Relaxed structures: Fd-3m Gd2Ti2O7(100) on P2/c InNbO4(010)

1 cell of Gd2Ti2O7(100) on 2 of InNbO4(010), with [01-1] along [101]; the film is strained by +1.7% and −4.4% in the plane and +1.1% along its normal. The learned potential PET-MAD placed the film on the substrate, for up to three pairs of terminations. DFT then relaxed up to 6 Å on each side of the interface, with the rest of the substrate held and the rest of the film rigid, and the same atoms of each slab alone.

The interface (16 Gd, 16 In, 16 Nb, 120 O and 16 Ti atoms), relaxed in r2SCAN+rVV10:
184
Lattice="-4.7572 5.1455 0 -4.9411 -5.1455 0 0 0 60.48" pbc="T T F"
O -3.642 -2.862 7.645
O -6.109 0.301 7.643
O -1.26 0.301 7.643
O -3.55 2.283 7.645
In -4.877 -1.278 8.229
In -4.785 3.867 8.229
Nb -7.256 1.291 8.737
Nb -2.406 1.291 8.737
O -6.257 -2.316 9.301
O -8.339 -0.249 9.301
O -3.49 -0.249 9.301
O -6.165 2.829 9.301
O -3.532 -2.855 10.441
O -6.212 0.286 10.441
O -1.363 0.286 10.441
O -3.44 2.29 10.441
Nb -7.296 -1.284 10.93
Nb -2.447 -1.284 10.93
In -4.918 -3.858 11.68
In -4.826 1.287 11.68
O -6.052 -2.074 12.086
O -8.544 -0.5 12.085
O -3.695 -0.5 12.085
O -5.96 3.071 12.086
O -3.737 -3.08 13.425
O -6.007 0.507 13.425
O -1.158 0.507 13.425
O -3.645 2.065 13.425
In -4.872 -1.286 13.796
In -4.78 3.859 13.796
Nb -7.251 1.286 14.603
Nb -2.402 1.286 14.603
O -6.269 -2.259 15.048
O -8.325 -0.314 15.048
O -3.476 -0.314 15.048
O -6.177 2.887 15.048
O -3.522 -2.887 16.223
O -6.223 0.314 16.223
O -1.373 0.314 16.223
O -3.43 2.259 16.223
Nb -7.297 -1.286 16.668
Nb -2.448 -1.286 16.668
In -4.918 -3.859 17.475
In -4.826 1.286 17.475
O -6.053 -2.065 17.847
O -8.54 -0.507 17.847
O -3.691 -0.507 17.847
O -5.961 3.08 17.847
O -3.737 -3.08 19.208
O -6.007 0.507 19.208
O -1.158 0.507 19.208
O -3.645 2.065 19.208
In -4.872 -1.286 19.579
In -4.78 3.859 19.579
Nb -7.251 1.286 20.386
Nb -2.402 1.286 20.386
O -6.269 -2.259 20.832
O -8.325 -0.314 20.832
O -3.476 -0.314 20.832
O -6.177 2.887 20.832
O -3.522 -2.887 22.006
O -6.223 0.314 22.006
O -1.373 0.314 22.006
O -3.43 2.259 22.006
Nb -7.297 -1.286 22.452
Nb -2.448 -1.286 22.452
In -4.918 -3.859 23.259
In -4.826 1.286 23.259
O -6.053 -2.065 23.63
O -8.54 -0.507 23.63
O -3.691 -0.507 23.63
O -5.961 3.08 23.63
O -3.739 -3.08 24.962
O -6.009 0.486 24.951
O -1.166 0.504 24.98
O -3.646 2.081 24.991
In -4.86 -1.286 25.376
In -4.769 3.875 25.37
Nb -7.243 1.28 26.125
Nb -2.402 1.293 26.146
O -6.248 -2.286 26.625
O -3.481 -0.276 26.633
O -6.149 2.858 26.592
O -8.362 -0.274 26.667
O -3.505 -2.829 27.702
O -6.178 0.246 27.682
O -1.344 0.292 27.767
O -3.4 2.28 27.836
Nb -7.232 -1.304 28.315
Nb -2.407 -1.297 28.278
In -4.835 -3.924 28.841
In -4.862 1.275 28.901
O -5.936 3.052 29.349
O -6.046 -2.187 29.457
O -8.345 -0.435 29.544
O -3.528 -0.36 29.515
O -3.817 -3.216 30.511
O -5.953 0.444 30.512
Gd -4.673 -1.308 31.342
Ti -7.528 0.737 31.392
O -8.586 -0.385 32.496
O -2.915 -2.872 32.75
O -5.891 -2.676 32.672
O -6.075 0.211 32.914
O -3.519 -0.305 33.277
Gd -4.876 -4.1 33.916
Gd -7.213 -1.551 33.916
Ti -2.519 -1.742 34.096
Ti -4.864 0.729 34.142
O -5.91 2.244 34.859
O -3.485 1.796 35.144
O -1.545 -0.318 35.153
O -3.658 -2.489 35.285
O -8.439 -0.291 35.314
O -5.582 -0.394 35.363
O -6.03 -2.915 35.868
Ti -2.302 0.971 36.478
Gd -4.715 3.505 36.498
Gd -7.225 0.92 36.592
Ti -4.808 -1.644 36.693
O -3.577 -0.356 37.375
O -6.014 -0.822 37.845
O -1.135 0.111 37.845
O -5.952 2.217 37.831
O -4.07 -2.926 37.85
O -3.078 2.211 37.852
O -8.424 -0.357 38.313
Ti -4.856 -4.216 39.125
Ti -7.234 -1.643 39.125
Gd -2.386 -1.643 39.125
Gd -4.764 0.93 39.126
O -6.045 -2.928 39.938
O -3.635 -3.396 40.406
O -6.446 -0.353 40.4
O -3.573 -0.356 40.421
O -0.701 -0.361 40.399
O -3.513 2.686 40.406
O -5.954 2.217 40.876
Gd -4.809 -1.643 41.686
Ti -7.189 0.929 41.686
Gd -2.339 0.931 41.687
Ti -4.72 3.503 41.686
O -8.426 -0.356 42.497
O -6.044 -2.929 42.953
O -3.17 -2.935 42.974
O -1.165 -0.822 42.966
O -5.984 0.111 42.966
O -3.978 2.22 42.971
O -3.575 -0.357 43.434
Gd -4.856 -4.215 44.247
Gd -7.236 -1.643 44.246
Ti -2.385 -1.643 44.247
Ti -4.765 0.929 44.246
O -5.953 2.217 45.06
O -3.605 -2.46 45.527
O -8.423 -0.356 45.542
O -5.55 -0.361 45.521
O -1.597 -0.353 45.522
O -3.543 1.749 45.527
O -6.046 -2.929 45.997
Ti -2.328 0.932 46.668
Gd -4.736 3.49 46.763
Ti -4.748 -1.609 46.889
Gd -7.18 0.911 46.87
O -3.552 -0.347 47.499
O -1.168 0.05 48.014
O -3.088 2.172 48.032
O -5.941 2.255 48
O -4.006 -2.9 48.194
O -5.921 -0.749 48.28
O -8.362 -0.343 48.479
Ti -4.995 -4.38 49.233
Ti -7.263 -1.859 49.247
Gd -2.397 -1.58 49.367
Gd -4.723 1.039 49.401
O -5.97 -2.958 50.126
O -0.574 -0.381 50.508
O -3.543 2.895 50.493
O -3.468 -0.194 50.601
O -6.16 2.103 50.77
Gd -2.228 0.899 51.917
Ti -5.042 3.135 51.921
O -3.93 2.056 52.823
O -1.234 -0.818 52.884

The strained slab of Fd-3m Gd2Ti2O7(100) alone (16 Gd, 56 O and 16 Ti atoms), relaxed in r2SCAN+rVV10:
88
Lattice="-4.7572 5.1455 0 -4.9411 -5.1455 0 0 0 35.84" pbc="T T F"
O -3.647 -3.341 6.66
O -6.362 -0.437 6.71
Gd -4.617 -1.568 7.61
Ti -7.471 0.618 7.626
O -8.598 -0.431 8.765
O -5.878 -2.717 8.903
O -2.983 -2.915 9.06
O -5.975 0.343 9.08
O -3.471 -0.357 9.471
Gd -7.167 -1.517 10.138
Gd -4.834 -4.115 10.182
Ti -2.488 -1.776 10.349
Ti -4.78 0.736 10.348
O -5.866 2.244 11.107
O -3.426 1.819 11.336
O -1.514 -0.312 11.409
O -3.614 -2.493 11.564
O -5.535 -0.394 11.553
O -8.384 -0.295 11.555
O -5.996 -2.903 12.107
Ti -2.258 0.969 12.713
Gd -4.67 3.504 12.732
Gd -7.18 0.933 12.829
Ti -4.778 -1.632 12.926
O -3.544 -0.338 13.609
O -4.038 -2.908 14.084
O -5.982 -0.805 14.079
O -1.103 0.129 14.078
O -5.92 2.234 14.065
O -3.045 2.228 14.086
O -8.392 -0.339 14.547
Ti -4.824 -4.198 15.359
Ti -7.202 -1.626 15.359
Gd -2.354 -1.625 15.359
Gd -4.731 0.948 15.36
O -6.013 -2.911 16.172
O -3.603 -3.378 16.64
O -6.414 -0.336 16.634
O -0.669 -0.343 16.633
O -3.481 2.703 16.64
O -3.541 -0.338 16.655
O -5.922 2.234 17.11
Gd -4.777 -1.626 17.92
Ti -7.156 0.947 17.919
Gd -2.307 0.948 17.921
Ti -4.687 3.52 17.92
O -8.393 -0.338 18.73
O -6.012 -2.911 19.186
O -3.137 -2.917 19.207
O -1.133 -0.805 19.2
O -5.952 0.129 19.2
O -3.946 2.237 19.205
O -3.543 -0.339 19.668
Gd -4.823 -4.198 20.481
Gd -7.203 -1.625 20.48
Ti -2.353 -1.626 20.481
Ti -4.732 0.947 20.48
O -5.921 2.235 21.294
O -3.573 -2.442 21.761
O -8.39 -0.338 21.776
O -5.518 -0.343 21.754
O -1.565 -0.336 21.756
O -3.511 1.767 21.761
O -6.014 -2.911 22.231
Ti -2.296 0.95 22.902
Gd -4.704 3.508 22.997
Ti -4.716 -1.591 23.123
Gd -7.147 0.929 23.104
O -3.52 -0.33 23.733
O -1.136 0.068 24.248
O -5.908 2.273 24.233
O -3.055 2.189 24.266
O -3.973 -2.882 24.428
O -5.888 -0.731 24.514
O -8.33 -0.325 24.712
Ti -4.962 -4.363 25.466
Ti -7.23 -1.842 25.481
Gd -2.365 -1.562 25.601
Gd -4.691 1.057 25.635
O -5.938 -2.941 26.36
O -0.541 -0.364 26.742
O -3.511 2.913 26.727
O -3.436 -0.177 26.835
O -6.127 2.12 27.004
Gd -2.196 0.916 28.151
Ti -5.01 3.153 28.155
O -1.202 -0.801 29.118
O -3.898 2.074 29.056

The interface (16 Gd, 16 In, 16 Nb, 120 O and 16 Ti atoms), relaxed in r2SCAN+rVV10:
184
Lattice="-4.7572 5.1455 0 -4.9411 -5.1455 0 0 0 60.48" pbc="T T F"
O -3.642 -2.862 7.801
O -6.109 0.301 7.798
O -1.26 0.301 7.798
O -3.55 2.283 7.801
In -4.877 -1.278 8.385
In -4.785 3.867 8.385
Nb -7.256 1.291 8.892
Nb -2.406 1.291 8.892
O -6.257 -2.316 9.456
O -8.339 -0.249 9.456
O -3.49 -0.249 9.456
O -6.165 2.829 9.456
O -3.532 -2.855 10.596
O -6.212 0.286 10.596
O -1.363 0.286 10.596
O -3.44 2.29 10.596
Nb -7.296 -1.284 11.086
Nb -2.447 -1.284 11.086
In -4.918 -3.858 11.835
In -4.826 1.287 11.835
O -6.052 -2.074 12.241
O -8.544 -0.5 12.241
O -3.695 -0.5 12.241
O -5.96 3.071 12.241
O -3.737 -3.08 13.58
O -6.007 0.507 13.58
O -1.158 0.507 13.58
O -3.645 2.065 13.58
In -4.872 -1.286 13.952
In -4.78 3.859 13.952
Nb -7.251 1.286 14.759
Nb -2.402 1.286 14.759
O -6.269 -2.259 15.204
O -8.325 -0.314 15.204
O -3.476 -0.314 15.204
O -6.177 2.887 15.204
O -3.522 -2.887 16.378
O -6.223 0.314 16.378
O -1.373 0.314 16.378
O -3.43 2.259 16.378
Nb -7.297 -1.286 16.824
Nb -2.448 -1.286 16.824
In -4.918 -3.859 17.631
In -4.826 1.286 17.631
O -6.053 -2.065 18.002
O -8.54 -0.507 18.002
O -3.691 -0.507 18.002
O -5.961 3.08 18.002
O -3.737 -3.08 19.363
O -6.007 0.507 19.363
O -1.158 0.507 19.363
O -3.645 2.065 19.363
In -4.872 -1.286 19.735
In -4.78 3.859 19.735
Nb -7.251 1.286 20.542
Nb -2.402 1.286 20.542
O -6.269 -2.259 20.987
O -8.325 -0.314 20.987
O -3.476 -0.314 20.987
O -6.177 2.887 20.987
O -3.522 -2.887 22.162
O -6.223 0.314 22.162
O -1.373 0.314 22.162
O -3.43 2.259 22.162
Nb -7.297 -1.286 22.607
Nb -2.448 -1.286 22.607
In -4.918 -3.859 23.414
In -4.826 1.286 23.414
O -6.053 -2.065 23.786
O -8.54 -0.507 23.786
O -3.691 -0.507 23.786
O -5.961 3.08 23.786
O -3.743 -3.064 25.133
O -1.15 0.487 25.126
O -3.621 2.08 25.053
O -6.018 0.502 25.158
In -4.858 -1.269 25.534
In -4.753 3.845 25.534
Nb -7.271 1.288 26.305
Nb -2.376 1.343 26.255
O -6.277 -2.238 26.764
O -8.388 -0.238 26.826
O -3.557 -0.189 26.824
O -6.183 2.876 26.751
O -3.53 2.423 27.704
O -3.562 -2.776 27.89
O -1.388 0.35 27.909
O -6.334 0.29 28.015
Nb -2.443 -1.254 28.415
Nb -7.414 -1.32 28.541
In -4.776 1.24 28.88
In -4.922 -3.788 29.019
O -6.074 -2.135 29.486
O -6.033 3.008 29.532
O -3.466 -0.362 29.69
O -8.597 -0.29 29.69
O -3.578 2.12 30.298
Gd -4.801 3.574 31.523
Ti -2.96 0.812 31.569
O -1.199 0.578 32.058
O -3.808 -0.5 32.405
O -6.307 2.352 32.544
O -6.395 -1.201 32.79
O -3.583 2.034 32.794
O -8.954 -0.478 33.331
Gd -5.435 0.625 33.681
Ti -7.589 -1.743 33.947
Ti -5.475 -4.462 33.985
Gd -2.916 -1.919 33.975
O -6.58 -3.117 34.859
O -4.167 -3.547 34.992
O -1.374 -0.532 35.034
O -6.981 -0.464 35.242
O -4.173 -0.484 35.171
O -4.076 2.61 35.285
O -6.571 2.097 35.744
Gd -2.982 0.85 36.43
Gd -5.389 -1.711 36.51
Ti -7.758 0.812 36.49
Ti -5.246 3.321 36.48
O -9.032 -0.468 37.281
O -6.65 -3.041 37.737
O -3.775 -3.047 37.758
O -1.771 -0.935 37.751
O -6.59 -0.001 37.751
O -4.584 2.107 37.756
O -4.181 -0.469 38.219
Gd -5.462 -4.328 39.032
Gd -7.841 -1.755 39.031
Ti -2.991 -1.756 39.031
Ti -5.37 0.817 39.031
O -6.559 2.105 39.844
O -4.211 -2.572 40.312
O -9.028 -0.468 40.327
O -6.156 -0.473 40.305
O -2.203 -0.466 40.307
O -4.149 1.637 40.312
O -6.652 -3.041 40.782
Ti -5.417 -1.755 41.592
Gd -7.794 0.818 41.593
Ti -2.945 0.817 41.592
Gd -5.323 3.39 41.592
O -4.182 -0.468 42.403
O -4.676 -3.038 42.878
O -6.62 -0.935 42.873
O -1.741 -0.001 42.872
O -6.558 2.104 42.859
O -3.683 2.098 42.88
O -9.03 -0.469 43.34
Ti -5.462 -4.328 44.153
Ti -7.84 -1.756 44.153
Gd -2.992 -1.755 44.153
Gd -5.37 0.818 44.154
O -6.651 -3.041 44.966
O -4.241 -3.509 45.433
O -7.052 -0.466 45.428
O -4.179 -0.468 45.449
O -1.307 -0.473 45.427
O -4.119 2.573 45.433
O -6.56 2.104 45.904
Gd -5.423 -1.796 46.718
Ti -7.883 0.897 46.721
Gd -2.945 0.854 46.714
Ti -5.338 3.418 46.658
O -9.012 -0.51 47.361
O -3.709 -2.927 47.825
O -6.725 -2.975 48.036
O -1.734 -0.772 47.995
O -4.295 -0.397 48.242
O -6.744 0.001 48.223
O -4.595 2.157 48.154
Gd -8.098 -1.573 49.186
Ti -2.988 -1.534 49.17
Ti -5.488 0.803 49.21
Gd -0.991 0.831 49.635
O -6.542 2.247 49.903
O -4.413 -2.548 50.204
O -2.692 -0.312 50.415
O -8.944 -0.13 50.579
O -6.917 -2.61 50.895
O -5.801 0.042 50.993
Ti -5.431 -1.771 51.488
Gd -7.79 1.378 51.483
O -4.455 -2.569 52.745

The strained slab of Fd-3m Gd2Ti2O7(100) alone (16 Gd, 56 O and 16 Ti atoms), relaxed in r2SCAN+rVV10:
88
Lattice="-4.7572 5.1455 0 -4.9411 -5.1455 0 0 0 35.84" pbc="T T F"
O -3.676 1.912 6.704
Gd -4.771 3.427 7.932
Ti -2.962 0.896 7.981
O -1.187 0.484 8.489
O -3.838 -0.552 8.581
O -6.33 2.291 8.815
O -6.431 -1.379 9.104
O -3.665 1.967 9.27
O -8.935 -0.563 9.664
Gd -5.502 0.473 9.893
Ti -5.461 -4.508 10.301
Gd -2.913 -1.912 10.262
Ti -7.599 -1.81 10.362
O -6.552 -3.163 11.243
O -4.126 -3.56 11.266
O -1.384 -0.569 11.353
O -4.189 -0.484 11.445
O -6.966 -0.476 11.559
O -4.032 2.654 11.688
O -6.573 2.096 12.076
Gd -5.389 -1.702 12.847
Ti -7.767 0.828 12.807
Gd -3.003 0.849 12.756
Ti -5.272 3.332 12.822
O -9.047 -0.459 13.61
O -6.666 -3.032 14.067
O -3.791 -3.038 14.088
O -1.787 -0.925 14.08
O -6.606 0.008 14.08
O -4.6 2.117 14.086
O -4.196 -0.46 14.548
Gd -5.477 -4.318 15.361
Gd -7.857 -1.746 15.361
Ti -3.006 -1.746 15.361
Ti -5.386 0.826 15.36
O -6.575 2.114 16.174
O -4.227 -2.563 16.641
O -6.172 -0.464 16.634
O -2.218 -0.456 16.636
O -4.165 1.646 16.641
O -9.044 -0.459 16.656
O -6.668 -3.032 17.111
Ti -5.433 -1.746 17.921
Gd -7.81 0.827 17.922
Ti -2.961 0.826 17.921
Gd -5.339 3.399 17.922
O -4.198 -0.459 18.732
O -4.692 -3.029 19.207
O -6.636 -0.926 19.202
O -1.757 0.008 19.201
O -6.574 2.114 19.188
O -3.699 2.108 19.209
O -9.046 -0.46 19.67
Ti -5.478 -4.319 20.482
Ti -7.856 -1.746 20.482
Gd -3.008 -1.746 20.482
Gd -5.385 0.827 20.483
O -6.667 -3.031 21.295
O -4.257 -3.499 21.762
O -7.068 -0.456 21.757
O -4.195 -0.459 21.778
O -1.323 -0.464 21.756
O -4.135 2.583 21.762
O -6.576 2.114 22.233
Gd -5.438 -1.786 23.047
Ti -7.899 0.906 23.05
Gd -2.961 0.863 23.043
Ti -5.354 3.427 22.987
O -9.027 -0.501 23.69
O -3.725 -2.918 24.154
O -1.75 -0.763 24.324
O -6.74 -2.966 24.365
O -4.611 2.167 24.483
O -4.311 -0.388 24.572
O -6.76 0.011 24.552
Gd -8.114 -1.563 25.515
Ti -3.004 -1.524 25.499
Ti -5.504 0.813 25.539
Gd -1.007 0.841 25.965
O -6.558 2.256 26.232
O -4.428 -2.538 26.533
O -2.708 -0.302 26.744
O -8.96 -0.121 26.908
O -6.933 -2.601 27.224
O -5.816 0.052 27.322
Ti -5.447 -1.762 27.817
Gd -7.805 1.388 27.812
O -4.471 -2.56 29.074
